Relaxed structures from a DFT study of I on P's site in free-standing monolayer phosphorene

They can include metastable forms and reference structures, such as a clean host or a free molecule. Learned potentials proposed many of the starting structures, and made any amorphous part.

A slab (IP143, charge -1, net moment 1 μB), relaxed in r2SCAN+rVV10:
144
Lattice="19.7268 0 0 0 27.5215 0 0 0 18" pbc="T T F"
P 17.999 2.862 6.791
P 19.681 4.295 6.818
P 1.425 2.677 6.882
P 14.755 2.771 6.941
P 16.335 4.307 6.901
P 8.154 2.668 7.037
P 11.46 2.708 7.014
P 9.789 4.153 7.03
P 13.079 4.201 6.992
P 1.621 7.288 7.031
P 11.454 7.302 7.04
P 14.741 7.327 7.018
P 18.04 7.316 7.014
P 16.398 8.787 7.042
P 19.705 8.762 7.044
P 3.33 22.526 7.046
P 6.627 22.511 7.043
P 9.912 22.522 7.05
P 1.695 25.612 6.986
P 5.016 25.55 6.994
P 8.281 25.63 7.043
P 11.579 25.661 7.045
P 3.369 27.036 7.019
P 6.614 27.069 7.026
P 9.914 27.11 7.041
P 13.226 27.134 7.029
P 0.162 27.182 7.015
P 16.537 27.176 7.033
P 4.832 2.598 7.078
P 3.144 4.016 7.111
P 6.468 4.101 7.053
P 4.872 7.251 7.062
P 8.165 7.267 7.063
P 6.515 8.722 7.079
P 3.262 8.753 7.063
P 9.798 8.753 7.067
P 13.09 8.787 7.052
P 1.632 11.877 7.071
P 4.917 11.876 7.08
P 8.197 11.875 7.079
P 11.485 11.878 7.078
P 14.778 11.879 7.072
P 18.07 11.878 7.067
P 3.276 13.346 7.079
P 6.559 13.347 7.082
P 9.842 13.346 7.082
P 13.133 13.346 7.079
P 16.426 13.346 7.075
P 19.716 13.347 7.074
P 1.655 16.471 7.073
P 4.943 16.471 7.073
P 8.233 16.469 7.076
P 11.523 16.465 7.077
P 14.81 16.465 7.075
P 18.096 16.469 7.075
P 0.013 17.94 7.069
P 3.3 17.941 7.066
P 6.591 17.939 7.068
P 9.882 17.935 7.071
P 13.169 17.935 7.07
P 16.454 17.937 7.071
P 8.274 21.042 7.056
P 1.668 21.075 7.064
P 4.971 21.05 7.051
P 11.563 21.064 7.064
P 14.848 21.079 7.066
P 18.122 21.07 7.07
P 0.027 22.549 7.077
P 13.202 22.542 7.059
P 16.492 22.551 7.059
P 14.894 25.686 7.057
P 18.22 25.765 7.172
P 0.636 1.174 8.675
P 18.208 2.111 8.871
P 14.863 1.976 9.037
P 16.382 5 9.034
P 19.667 4.957 8.981
P 3.186 0.253 9.08
P 6.549 0.358 9.12
P 9.887 0.414 9.124
P 13.231 0.477 9.097
P 16.594 0.578 9.056
P 4.815 1.744 9.139
P 8.188 1.842 9.12
P 11.527 1.9 9.104
P 6.504 4.931 9.135
P 9.812 4.968 9.12
P 13.105 5.001 9.089
P 1.578 6.421 9.106
P 4.846 6.383 9.142
P 8.146 6.414 9.139
P 18.042 6.448 9.084
P 11.448 6.452 9.117
P 14.746 6.475 9.092
P 16.41 9.575 9.144
P 19.701 9.566 9.144
P 4.959 20.243 9.146
P 8.254 20.236 9.149
P 6.629 23.336 9.128
P 3.333 23.361 9.127
P 9.927 23.359 9.133
P 13.221 23.388 9.14
P 16.506 23.391 9.144
P 1.704 24.849 9.105
P 4.992 24.815 9.108
P 8.27 24.811 9.132
P 11.564 24.841 9.132
P 14.866 24.862 9.144
P 3.188 4.915 9.17
P 3.26 9.569 9.158
P 6.537 9.562 9.166
P 9.826 9.571 9.158
P 13.115 9.579 9.151
P 1.617 11.038 9.157
P 4.903 11.04 9.167
P 8.18 11.035 9.163
P 11.469 11.046 9.164
P 14.766 11.046 9.157
P 18.061 11.04 9.151
P 0 14.173 9.164
P 3.286 14.177 9.167
P 6.572 14.179 9.169
P 9.859 14.176 9.169
P 13.15 14.171 9.167
P 16.44 14.17 9.164
P 1.643 15.646 9.163
P 4.929 15.649 9.164
P 8.218 15.648 9.166
P 11.508 15.642 9.166
P 14.797 15.64 9.165
P 18.084 15.642 9.164
P 0.026 18.776 9.156
P 3.311 18.776 9.151
P 6.602 18.772 9.153
P 9.898 18.767 9.157
P 13.186 18.774 9.154
P 16.466 18.77 9.158
P 1.67 20.247 9.153
P 11.542 20.24 9.153
P 14.829 20.245 9.154
P 18.108 20.242 9.159
P 0.056 23.383 9.166
P 18.145 24.866 9.229
I 0.081 0.252 11.209

A slab (IP143, charge -1, net moment 3 μB), relaxed in r2SCAN+rVV10:
144
Lattice="19.7268 0 0 0 27.5215 0 0 0 18" pbc="T T F"
P 1.642 11.87 7.13
P 4.928 11.874 7.126
P 8.219 11.879 7.123
P 11.509 11.879 7.123
P 14.799 11.874 7.126
P 18.085 11.87 7.13
P 0 13.342 7.124
P 3.284 13.343 7.121
P 6.572 13.346 7.117
P 9.864 13.349 7.115
P 13.156 13.346 7.116
P 16.444 13.343 7.121
P 1.641 16.475 7.124
P 4.928 16.471 7.12
P 8.219 16.465 7.117
P 11.508 16.465 7.117
P 14.8 16.471 7.12
P 18.086 16.475 7.124
P 0 17.947 7.139
P 3.285 17.944 7.133
P 6.576 17.937 7.129
P 9.864 17.935 7.126
P 13.151 17.937 7.129
P 16.442 17.944 7.133
P 6.571 4.177 7.244
P 9.864 4.178 7.228
P 13.157 4.177 7.244
P 1.643 7.261 7.213
P 4.934 7.284 7.189
P 8.219 7.297 7.176
P 11.508 7.297 7.176
P 14.794 7.284 7.189
P 18.085 7.261 7.213
P 0.001 8.732 7.184
P 3.279 8.741 7.175
P 16.448 8.741 7.175
P 6.573 8.764 7.158
P 9.864 8.766 7.157
P 13.155 8.764 7.158
P 1.634 21.089 7.198
P 4.933 21.053 7.178
P 8.218 21.063 7.178
P 11.51 21.063 7.178
P 14.795 21.053 7.178
P 18.094 21.089 7.198
P 3.297 22.535 7.225
P 6.571 22.53 7.207
P 9.864 22.53 7.204
P 13.156 22.53 7.207
P 16.431 22.535 7.225
P 4.931 2.706 7.282
P 8.218 2.712 7.251
P 11.51 2.712 7.251
P 14.797 2.707 7.282
P 0.001 4.113 7.349
P 3.278 4.167 7.271
P 16.45 4.167 7.271
P 0 22.569 7.278
P 8.21 25.637 7.261
P 11.517 25.637 7.261
P 4.895 25.669 7.329
P 14.833 25.669 7.329
P 6.564 27.107 7.295
P 9.864 27.1 7.261
P 13.163 27.107 7.295
P 1.636 25.627 7.389
P 18.092 25.627 7.389
P 0 27.036 7.379
P 3.246 27.132 7.395
P 16.481 27.132 7.395
P 1.651 2.656 7.451
P 18.076 2.656 7.45
P 3.289 9.601 9.25
P 6.577 9.608 9.237
P 9.864 9.611 9.237
P 13.15 9.608 9.237
P 16.439 9.601 9.25
P 1.644 11.068 9.229
P 4.93 11.072 9.223
P 8.219 11.079 9.22
P 11.508 11.079 9.22
P 14.798 11.072 9.223
P 18.084 11.068 9.229
P 0 14.172 9.212
P 3.286 14.172 9.209
P 6.574 14.172 9.204
P 9.864 14.17 9.203
P 13.154 14.172 9.204
P 16.441 14.172 9.209
P 1.643 15.641 9.211
P 4.93 15.641 9.207
P 8.22 15.639 9.204
P 11.508 15.638 9.204
P 14.798 15.64 9.207
P 18.084 15.641 9.211
P 0 18.743 9.241
P 3.287 18.739 9.234
P 6.578 18.73 9.228
P 9.864 18.734 9.224
P 13.149 18.73 9.228
P 16.44 18.739 9.234
P 9.864 0.421 9.343
P 8.233 1.894 9.342
P 11.494 1.894 9.342
P 3.306 5.033 9.342
P 6.582 5.04 9.316
P 9.864 5.039 9.301
P 13.146 5.039 9.316
P 16.421 5.033 9.342
P 1.652 6.494 9.325
P 4.941 6.511 9.293
P 8.223 6.508 9.277
P 11.505 6.507 9.277
P 14.787 6.511 9.293
P 18.076 6.494 9.325
P 0.001 9.599 9.257
P 1.646 20.209 9.268
P 4.937 20.2 9.254
P 8.22 20.201 9.251
P 11.508 20.201 9.251
P 14.791 20.2 9.254
P 18.082 20.209 9.268
P 3.31 23.267 9.342
P 6.581 23.311 9.314
P 9.864 23.315 9.307
P 13.147 23.311 9.314
P 16.418 23.267 9.342
P 8.22 24.782 9.334
P 11.507 24.782 9.335
P 6.596 0.429 9.369
P 13.131 0.429 9.369
P 4.962 1.896 9.378
P 14.766 1.896 9.377
P 0 5.029 9.392
P 0 23.294 9.411
P 4.929 24.768 9.386
P 14.798 24.768 9.386
P 3.292 0.473 9.479
P 16.435 0.474 9.479
P 1.672 24.739 9.455
P 18.055 24.739 9.455
P 1.747 2.033 9.574
P 17.981 2.034 9.573
I -0.001 27.423 10.885

A slab (IP143, charge -1, net moment 1 μB), relaxed in HSE06:
144
Lattice="19.7035 0 0 0 27.4992 0 0 0 18" pbc="T T F"
P 1.545 2.678 6.719
P 3.386 26.898 6.69
P 4.848 2.699 6.846
P 5.045 25.458 6.82
P 1.653 25.555 6.836
P 6.608 27.012 6.845
P 8.157 2.7 6.915
P 3.181 4.136 6.93
P 6.505 4.162 6.917
P 4.971 21.021 6.94
P 3.33 22.497 6.94
P 6.631 22.477 6.933
P 8.293 25.593 6.928
P 11.452 2.711 7.007
P 19.594 4.115 7.005
P 9.803 4.169 6.966
P 13.093 4.182 7.022
P 18.031 7.237 7.023
P 1.608 7.259 6.995
P 4.878 7.266 6.97
P 8.168 7.282 6.971
P 11.455 7.29 6.98
P 14.743 7.272 7.005
P 3.242 8.737 6.987
P 6.518 8.739 6.983
P 16.403 8.721 7.016
P 19.664 8.717 7.011
P 9.81 8.755 6.981
P 13.106 8.753 6.99
P 1.631 11.86 6.99
P 4.916 11.867 6.983
P 8.199 11.868 6.981
P 11.486 11.864 6.987
P 14.774 11.856 6.994
P 18.055 11.855 6.997
P 3.272 13.332 6.985
P 6.558 13.337 6.98
P 9.846 13.335 6.982
P 13.135 13.328 6.989
P 16.417 13.326 6.994
P 19.694 13.328 6.992
P 1.654 16.461 6.976
P 4.943 16.458 6.969
P 8.236 16.457 6.973
P 11.525 16.459 6.98
P 14.803 16.462 6.986
P 18.079 16.463 6.986
P 0.016 17.933 6.978
P 3.3 17.927 6.964
P 6.592 17.923 6.964
P 9.883 17.925 6.974
P 13.166 17.933 6.981
P 16.442 17.935 6.988
P 8.283 21.021 6.958
P 1.652 21.069 6.968
P 11.573 21.067 6.985
P 14.85 21.103 7.008
P 18.095 21.089 7.003
P 9.913 22.511 6.967
P 0.024 22.561 7.012
P 13.201 22.557 7.012
P 16.482 22.587 7.018
P 11.594 25.652 7.018
P 9.911 27.085 6.966
P 0.287 27.27 7.012
P 14.718 2.699 7.096
P 16.383 4.134 7.065
P 13.208 27.157 7.097
P 14.935 25.775 7.152
P 18 2.631 7.309
P 18.236 25.947 7.321
P 16.521 27.318 7.331
P 1.261 1.292 8.491
P 3.209 0.234 8.73
P 6.472 0.362 8.911
P 4.779 1.791 8.873
P 4.996 24.781 8.944
P 9.783 0.413 9.033
P 8.103 1.844 8.974
P 3.223 4.917 9.031
P 6.513 4.947 9.006
P 9.795 4.989 9.043
P 4.861 6.395 9.032
P 8.14 6.436 9.037
P 4.932 15.639 9.047
P 8.219 15.637 9.05
P 3.312 18.762 9.035
P 6.602 18.753 9.036
P 9.897 18.752 9.048
P 1.675 20.236 9.042
P 4.961 20.224 9.024
P 8.252 20.217 9.038
P 3.341 23.335 9.003
P 6.627 23.307 9.003
P 9.908 23.334 9.042
P 1.733 24.839 8.966
P 8.256 24.789 9.013
P 11.4 1.904 9.089
P 19.701 4.931 9.08
P 13.077 5.018 9.091
P 16.355 4.984 9.126
P 1.617 6.421 9.068
P 18.046 6.404 9.102
P 11.427 6.473 9.057
P 14.732 6.478 9.087
P 3.264 9.564 9.063
P 6.54 9.568 9.058
P 9.823 9.574 9.058
P 13.109 9.571 9.067
P 16.401 9.562 9.086
P 19.685 9.56 9.082
P 1.622 11.032 9.066
P 4.902 11.038 9.058
P 8.182 11.04 9.056
P 11.469 11.041 9.062
P 14.76 11.034 9.072
P 18.045 11.031 9.076
P 0.007 14.166 9.064
P 3.289 14.169 9.056
P 6.573 14.17 9.053
P 9.858 14.166 9.055
P 13.144 14.161 9.062
P 16.428 14.163 9.066
P 1.648 15.637 9.054
P 11.505 15.632 9.056
P 14.787 15.632 9.062
P 18.07 15.634 9.062
P 0.032 18.768 9.052
P 13.182 18.767 9.055
P 16.455 18.764 9.064
P 11.536 20.228 9.056
P 14.822 20.239 9.072
P 18.095 20.236 9.07
P 0.088 23.377 9.094
P 13.207 23.363 9.095
P 16.521 23.402 9.102
P 11.545 24.812 9.084
P 13.074 0.472 9.167
P 14.667 1.987 9.207
P 14.852 24.84 9.172
P 18.17 24.869 9.276
P 16.375 0.61 9.414
P 17.98 2.109 9.513
I 19.342 0.25 11.31

A slab (IP143, charge -2), relaxed in r2SCAN+rVV10:
144
Lattice="19.7268 0 0 0 27.5215 0 0 0 18" pbc="T T F"
P 14.805 2.814 6.939
P 18.007 2.847 6.948
P 11.49 2.749 7.006
P 13.122 4.232 7.016
P 16.378 4.381 6.964
P 11.542 25.612 7.047
P 14.853 25.601 7.048
P 0.034 27.036 7.04
P 13.202 27.068 6.992
P 16.512 27.06 7.009
P 8.19 2.708 7.109
P 9.819 4.194 7.065
P 4.901 7.271 7.123
P 8.193 7.305 7.097
P 11.485 7.333 7.071
P 14.762 7.318 7.077
P 18.069 7.271 7.129
P 3.256 8.735 7.128
P 19.721 8.729 7.122
P 6.536 8.755 7.106
P 9.831 8.786 7.094
P 13.127 8.805 7.086
P 16.432 8.758 7.095
P 1.635 11.882 7.111
P 4.917 11.889 7.107
P 8.205 11.894 7.097
P 11.495 11.897 7.097
P 14.793 11.887 7.096
P 18.079 11.883 7.102
P 3.274 13.357 7.104
P 6.559 13.36 7.103
P 9.85 13.365 7.1
P 13.149 13.358 7.097
P 16.438 13.356 7.096
P 19.721 13.354 7.099
P 1.645 16.481 7.115
P 4.926 16.48 7.114
P 8.221 16.473 7.107
P 11.518 16.473 7.105
P 14.813 16.477 7.109
P 18.094 16.48 7.112
P 6.577 17.942 7.112
P 9.87 17.938 7.109
P 13.165 17.941 7.106
P 0.007 17.951 7.098
P 3.286 17.952 7.111
P 16.454 17.95 7.103
P 8.234 21.044 7.114
P 11.54 21.043 7.108
P 1.653 21.073 7.132
P 4.93 21.056 7.129
P 14.84 21.06 7.116
P 18.116 21.073 7.123
P 0.022 22.544 7.107
P 3.296 22.539 7.134
P 6.586 22.512 7.121
P 9.888 22.504 7.098
P 13.185 22.514 7.103
P 16.478 22.539 7.11
P 8.241 25.611 7.093
P 18.16 25.592 7.092
P 9.892 27.077 7.054
P 0.051 4.14 7.21
P 6.509 4.143 7.156
P 1.629 7.248 7.168
P 1.66 25.613 7.177
P 4.921 25.669 7.183
P 3.269 27.132 7.239
P 6.606 27.087 7.162
P 4.92 2.612 7.281
P 3.162 3.931 7.366
P 1.474 2.478 7.597
P 18.162 1.957 8.905
P 13.228 0.456 9.036
P 16.56 0.523 9.037
P 14.867 1.909 9.003
P 9.947 0.412 9.129
P 11.567 1.887 9.073
P 13.124 5.011 9.127
P 16.389 4.988 9.117
P 8.303 1.866 9.191
P 6.561 5.008 9.226
P 9.85 5.01 9.157
P 4.907 6.468 9.22
P 8.206 6.476 9.184
P 11.487 6.48 9.151
P 14.76 6.484 9.157
P 18.028 6.466 9.223
P 3.273 9.589 9.207
P 6.555 9.594 9.194
P 9.845 9.602 9.187
P 13.128 9.607 9.182
P 16.423 9.586 9.186
P 19.712 9.583 9.202
P 1.628 11.055 9.205
P 4.913 11.062 9.199
P 8.197 11.065 9.187
P 11.486 11.079 9.188
P 14.785 11.062 9.187
P 18.069 11.053 9.195
P -0.002 14.179 9.197
P 3.28 14.182 9.199
P 6.569 14.183 9.196
P 9.86 14.181 9.193
P 13.154 14.179 9.19
P 16.444 14.178 9.192
P 8.216 15.649 9.197
P 11.509 15.647 9.194
P 14.801 15.647 9.2
P 18.085 15.65 9.21
P 1.639 15.651 9.213
P 4.925 15.65 9.205
P 0.011 18.768 9.21
P 3.289 18.765 9.213
P 6.585 18.758 9.205
P 9.88 18.757 9.2
P 13.175 18.762 9.199
P 16.462 18.768 9.205
P 1.651 20.237 9.24
P 4.941 20.227 9.219
P 8.234 20.224 9.203
P 11.526 20.226 9.199
P 14.817 20.235 9.21
P 18.102 20.24 9.236
P 3.308 23.314 9.248
P 6.61 23.336 9.208
P 9.909 23.341 9.18
P 0.012 23.352 9.24
P 13.19 23.363 9.182
P 16.466 23.354 9.213
P 4.954 24.788 9.248
P 8.26 24.798 9.184
P 11.543 24.821 9.15
P 14.832 24.837 9.161
P 18.108 24.833 9.239
P 6.718 0.351 9.259
P 5.075 1.792 9.349
P 3.267 5.005 9.348
P 19.668 4.988 9.284
P 1.607 6.457 9.272
P 1.67 24.794 9.289
P 3.427 0.35 9.379
P 1.983 1.961 9.793
I 0.428 0.484 11.061

A slab (IP143), relaxed in HSE06:
144
Lattice="19.7035 0 0 0 27.4992 0 0 0 18" pbc="T T F"
P 3.363 26.928 6.843
P 17.978 2.86 6.851
P 19.653 4.294 6.935
P 1.685 25.497 6.928
P 1.435 2.697 7.029
P 16.312 4.299 7.009
P 5.029 25.488 6.997
P 6.595 27.036 7.046
P 0.196 27.089 7.029
P 4.82 2.623 7.101
P 8.13 2.658 7.117
P 11.443 2.685 7.119
P 14.745 2.752 7.057
P 6.466 4.114 7.126
P 9.775 4.132 7.127
P 13.063 4.177 7.1
P 1.616 7.286 7.131
P 4.868 7.253 7.145
P 11.44 7.275 7.138
P 14.721 7.301 7.118
P 18.016 7.306 7.112
P 3.257 8.752 7.14
P 13.072 8.76 7.145
P 16.368 8.77 7.127
P 19.676 8.756 7.127
P 1.651 16.45 7.15
P 0.009 17.918 7.148
P 3.296 17.918 7.142
P 6.584 17.921 7.147
P 1.664 21.032 7.116
P 4.971 21.018 7.113
P 8.268 21.027 7.131
P 18.083 21.035 7.133
P 11.55 21.055 7.146
P 0.019 22.501 7.122
P 3.324 22.482 7.099
P 6.619 22.486 7.104
P 9.901 22.512 7.127
P 13.183 22.536 7.144
P 16.471 22.534 7.139
P 8.277 25.611 7.09
P 11.565 25.657 7.123
P 14.872 25.675 7.126
P 9.897 27.104 7.114
P 13.209 27.132 7.12
P 16.518 27.166 7.103
P 3.144 4.042 7.225
P 8.157 7.251 7.151
P 6.516 8.716 7.157
P 9.791 8.731 7.155
P 1.627 11.867 7.154
P 4.912 11.865 7.159
P 8.19 11.862 7.161
P 11.471 11.862 7.163
P 14.756 11.864 7.158
P 18.044 11.867 7.151
P 3.272 13.334 7.156
P 6.554 13.334 7.16
P 9.832 13.331 7.165
P 13.114 13.332 7.164
P 16.4 13.333 7.158
P 19.689 13.335 7.154
P 4.94 16.452 7.151
P 8.226 16.454 7.158
P 11.509 16.454 7.162
P 14.786 16.45 7.161
P 18.068 16.45 7.156
P 9.87 17.923 7.156
P 13.151 17.924 7.157
P 16.428 17.92 7.156
P 14.824 21.07 7.151
P 18.191 25.744 7.219
P 0.811 1.143 8.629
P 3.103 0.205 8.885
P 18.237 2.08 8.893
P 6.481 0.32 9.135
P 16.607 0.567 9.122
P 4.732 1.717 9.116
P 14.858 1.964 9.144
P 16.369 4.988 9.13
P 19.639 4.975 9.076
P 1.701 24.814 9.069
P 4.972 24.799 9.117
P 9.842 0.4 9.197
P 13.213 0.465 9.191
P 8.124 1.821 9.186
P 11.494 1.886 9.2
P 6.488 4.926 9.206
P 9.793 4.947 9.206
P 13.088 4.979 9.185
P 1.572 6.438 9.195
P 4.851 6.4 9.216
P 8.136 6.4 9.218
P 11.43 6.43 9.207
P 14.726 6.456 9.184
P 18.012 6.455 9.173
P 3.256 9.566 9.22
P 6.53 9.554 9.232
P 9.813 9.556 9.232
P 13.098 9.563 9.228
P 16.388 9.564 9.215
P 19.676 9.564 9.21
P 1.615 11.033 9.227
P 4.899 11.033 9.234
P 8.173 11.024 9.233
P 11.454 11.03 9.237
P 14.744 11.032 9.231
P 18.034 11.033 9.223
P 3.282 14.163 9.231
P 6.565 14.164 9.235
P 9.846 14.161 9.24
P 13.131 14.156 9.24
P 16.416 14.157 9.236
P 19.701 14.159 9.231
P 1.64 15.631 9.228
P 4.924 15.633 9.23
P 8.208 15.633 9.236
P 11.492 15.628 9.239
P 14.775 15.626 9.238
P 18.059 15.627 9.233
P 0.023 18.755 9.219
P 3.307 18.756 9.212
P 6.595 18.757 9.219
P 9.884 18.758 9.229
P 13.167 18.764 9.229
P 16.441 18.755 9.229
P 1.666 20.225 9.2
P 4.952 20.225 9.201
P 8.241 20.225 9.215
P 11.526 20.232 9.224
P 14.81 20.234 9.226
P 18.085 20.222 9.213
P 0.065 23.349 9.187
P 3.327 23.333 9.161
P 6.614 23.329 9.171
P 9.908 23.356 9.196
P 13.202 23.385 9.211
P 16.487 23.383 9.21
P 8.251 24.807 9.173
P 11.545 24.838 9.199
P 14.85 24.857 9.203
P 3.192 4.945 9.266
P 18.146 24.838 9.26
I 0.823 1.14 11.157

A slab (IP143, charge -1, net moment 1 μB), relaxed in HSE06:
144
Lattice="19.7035 0 0 0 27.4992 0 0 0 18" pbc="T T F"
P 17.959 2.879 6.775
P 19.644 4.301 6.813
P 1.397 2.673 6.91
P 14.725 2.784 6.925
P 16.298 4.324 6.886
P 8.124 2.674 7.022
P 11.429 2.718 6.997
P 6.439 4.105 7.041
P 9.757 4.159 7.013
P 13.047 4.211 6.973
P 1.604 7.293 7.016
P 4.851 7.257 7.043
P 8.14 7.273 7.042
P 11.425 7.308 7.018
P 14.707 7.333 6.997
P 18.003 7.322 6.997
P 3.243 8.758 7.043
P 9.771 8.758 7.045
P 13.058 8.792 7.03
P 16.362 8.793 7.019
P 19.667 8.767 7.024
P 18.035 11.882 7.047
P 4.956 21.048 7.041
P 8.255 21.036 7.046
P 3.317 22.522 7.036
P 6.613 22.505 7.033
P 9.892 22.516 7.038
P 13.178 22.537 7.047
P 16.464 22.547 7.045
P 5.007 25.521 6.971
P 1.683 25.6 6.967
P 8.264 25.618 7.028
P 11.558 25.653 7.03
P 14.871 25.683 7.041
P 3.366 27.01 6.978
P 6.594 27.049 7.006
P 9.892 27.099 7.024
P 13.201 27.128 7.014
P 0.161 27.18 7.005
P 16.51 27.173 7.021
P 4.806 2.602 7.078
P 3.118 4.014 7.117
P 6.492 8.728 7.057
P 1.616 11.881 7.051
P 4.898 11.88 7.059
P 8.175 11.88 7.057
P 11.458 11.883 7.056
P 14.746 11.883 7.05
P 3.259 13.349 7.059
P 9.817 13.35 7.061
P 13.104 13.35 7.058
P 16.393 13.35 7.055
P 6.538 13.351 7.061
P 19.68 13.35 7.055
P 1.642 16.472 7.057
P 4.927 16.473 7.058
P 8.213 16.47 7.06
P 11.499 16.466 7.06
P 14.782 16.466 7.059
P 18.064 16.47 7.059
P 0.002 17.941 7.056
P 3.285 17.942 7.053
P 6.572 17.94 7.054
P 9.86 17.936 7.058
P 13.143 17.936 7.056
P 16.423 17.937 7.057
P 1.658 21.071 7.051
P 11.541 21.059 7.052
P 14.822 21.076 7.054
P 18.091 21.066 7.056
P 0.019 22.544 7.06
P 18.194 25.766 7.154
P 0.62 1.186 8.663
P 18.173 2.128 8.845
P 3.161 0.25 9.028
P 16.564 0.597 9.034
P 14.832 1.993 9.011
P 16.345 5.013 9.006
P 19.623 4.973 8.958
P 6.527 0.357 9.09
P 9.863 0.425 9.095
P 13.203 0.493 9.069
P 4.791 1.736 9.121
P 8.16 1.845 9.091
P 11.498 1.912 9.076
P 6.48 4.942 9.108
P 9.783 4.977 9.089
P 13.073 5.01 9.058
P 1.558 6.436 9.08
P 4.826 6.396 9.112
P 8.121 6.423 9.107
P 11.417 6.46 9.084
P 14.709 6.487 9.061
P 18.001 6.463 9.057
P 3.242 9.575 9.124
P 6.516 9.568 9.131
P 9.8 9.576 9.123
P 13.085 9.585 9.116
P 16.375 9.58 9.108
P 19.663 9.572 9.11
P 1.601 11.043 9.124
P 4.883 11.045 9.133
P 8.156 11.04 9.128
P 18.024 11.045 9.117
P 11.441 11.051 9.128
P 14.734 11.051 9.122
P 3.27 14.177 9.135
P 6.553 14.179 9.136
P 9.835 14.176 9.137
P 13.122 14.171 9.135
P 16.408 14.171 9.132
P 19.692 14.173 9.132
P 1.629 15.645 9.134
P 4.912 15.648 9.135
P 8.197 15.647 9.137
P 11.483 15.642 9.136
P 14.767 15.64 9.135
P 18.05 15.641 9.134
P 0.016 18.773 9.13
P 3.297 18.773 9.126
P 6.585 18.769 9.128
P 9.878 18.763 9.132
P 13.161 18.771 9.128
P 16.437 18.768 9.132
P 1.658 20.245 9.128
P 4.944 20.24 9.123
P 8.236 20.231 9.127
P 11.519 20.236 9.129
P 14.802 20.242 9.129
P 18.077 20.24 9.132
P 6.614 23.329 9.106
P 0.05 23.378 9.134
P 3.321 23.356 9.104
P 9.908 23.353 9.108
P 13.198 23.384 9.114
P 16.479 23.39 9.117
P 1.695 24.845 9.075
P 4.979 24.808 9.078
P 8.253 24.804 9.107
P 11.543 24.835 9.106
P 14.84 24.858 9.116
P 3.169 4.933 9.154
P 18.12 24.862 9.196
I 0.091 0.345 11.225

A slab (IP143, charge -1, net moment 1 μB), relaxed in HSE06:
144
Lattice="19.7035 0 0 0 27.4992 0 0 0 18" pbc="T T F"
P 3.386 26.865 6.653
P 1.533 2.752 6.756
P 5.049 25.435 6.802
P 1.652 25.516 6.778
P 4.841 2.733 6.884
P 4.963 21.008 6.946
P 3.319 22.481 6.942
P 6.623 22.464 6.941
P 8.281 25.585 6.946
P 6.598 27.004 6.852
P 0.286 27.241 6.921
P 8.155 2.705 6.982
P 3.187 4.184 7.02
P 6.512 4.181 6.99
P 6.521 8.722 7.049
P 9.811 8.731 7.046
P 14.765 11.849 7.033
P 18.047 11.849 7.041
P 1.627 11.853 7.032
P 4.914 11.857 7.022
P 8.196 11.856 7.018
P 11.479 11.854 7.022
P 3.27 13.322 7.013
P 6.557 13.326 7.007
P 9.84 13.324 7.009
P 13.125 13.319 7.016
P 16.408 13.318 7.023
P 19.688 13.319 7.021
P 1.646 16.452 6.992
P 4.939 16.451 6.985
P 8.231 16.452 6.991
P 11.516 16.457 6.999
P 14.791 16.457 7.007
P 18.066 16.456 7.005
P 0.006 17.923 6.994
P 3.293 17.917 6.979
P 6.586 17.917 6.98
P 9.875 17.922 6.992
P 13.156 17.93 7.003
P 16.43 17.929 7.009
P 8.274 21.009 6.969
P 1.641 21.052 6.97
P 11.565 21.067 7.006
P 14.839 21.116 7.04
P 18.068 21.08 7.016
P 0.008 22.538 7.005
P 9.899 22.504 6.985
P 13.187 22.563 7.044
P 9.887 27.086 7.013
P 11.455 2.693 7.137
P 9.815 4.163 7.069
P 1.6 7.249 7.108
P 18.025 7.231 7.14
P 4.879 7.253 7.057
P 8.168 7.261 7.051
P 11.454 7.263 7.069
P 14.742 7.256 7.092
P 3.24 8.722 7.058
P 13.1 8.73 7.053
P 16.397 8.712 7.092
P 19.659 8.709 7.089
P 16.473 22.595 7.056
P 11.568 25.651 7.058
P 13.114 4.149 7.181
P 19.554 4.124 7.219
P 14.908 25.813 7.213
P 13.162 27.172 7.196
P 14.7 2.628 7.345
P 18.202 25.968 7.308
P 16.421 3.987 7.375
P 16.498 27.359 7.404
P 18.088 2.554 7.69
P 1.267 1.243 8.399
P 3.198 0.204 8.699
P 6.437 0.337 8.933
P 4.751 1.77 8.89
P 1.716 24.829 8.922
P 4.984 24.773 8.938
P 8.06 1.824 9.038
P 4.951 20.218 9.04
P 3.328 23.332 9.005
P 6.609 23.294 9.021
P 8.235 24.775 9.039
P 9.724 0.381 9.104
P 3.228 4.926 9.139
P 6.515 4.941 9.098
P 4.873 6.398 9.133
P 8.138 6.433 9.134
P 3.262 9.577 9.129
P 6.54 9.573 9.123
P 9.821 9.575 9.123
P 13.105 9.577 9.13
P 1.622 11.046 9.121
P 4.904 11.045 9.11
P 8.182 11.043 9.108
P 11.464 11.043 9.112
P 14.746 11.047 9.125
P 18.037 11.047 9.133
P 0 14.167 9.093
P 3.284 14.169 9.086
P 6.568 14.17 9.084
P 9.852 14.166 9.088
P 13.134 14.161 9.094
P 16.417 14.164 9.097
P 1.643 15.636 9.078
P 4.928 15.637 9.073
P 8.214 15.636 9.078
P 11.497 15.632 9.085
P 14.776 15.63 9.09
P 18.061 15.632 9.087
P 6.593 18.749 9.06
P 9.887 18.749 9.076
P 0.022 18.761 9.07
P 3.303 18.756 9.054
P 13.169 18.764 9.085
P 16.443 18.759 9.091
P 1.665 20.227 9.051
P 8.242 20.212 9.061
P 11.525 20.226 9.085
P 14.81 20.234 9.104
P 18.085 20.227 9.086
P 9.883 23.316 9.074
P 0.081 23.369 9.083
P 13.187 23.36 9.137
P 16.514 23.417 9.149
P 11.514 24.798 9.127
P 11.338 1.865 9.222
P 9.79 4.984 9.156
P 13.074 5.031 9.238
P 1.643 6.459 9.202
P 11.415 6.476 9.169
P 14.709 6.515 9.199
P 18.041 6.466 9.247
P 16.39 9.582 9.156
P 19.68 9.581 9.15
P 14.831 24.839 9.223
P 12.962 0.38 9.308
P 0.001 4.996 9.267
P 18.181 24.875 9.258
P 14.548 1.887 9.444
P 16.346 5.061 9.354
P 16.261 0.515 9.551
P 17.609 2.23 9.912
I 19.234 1.05 11.347
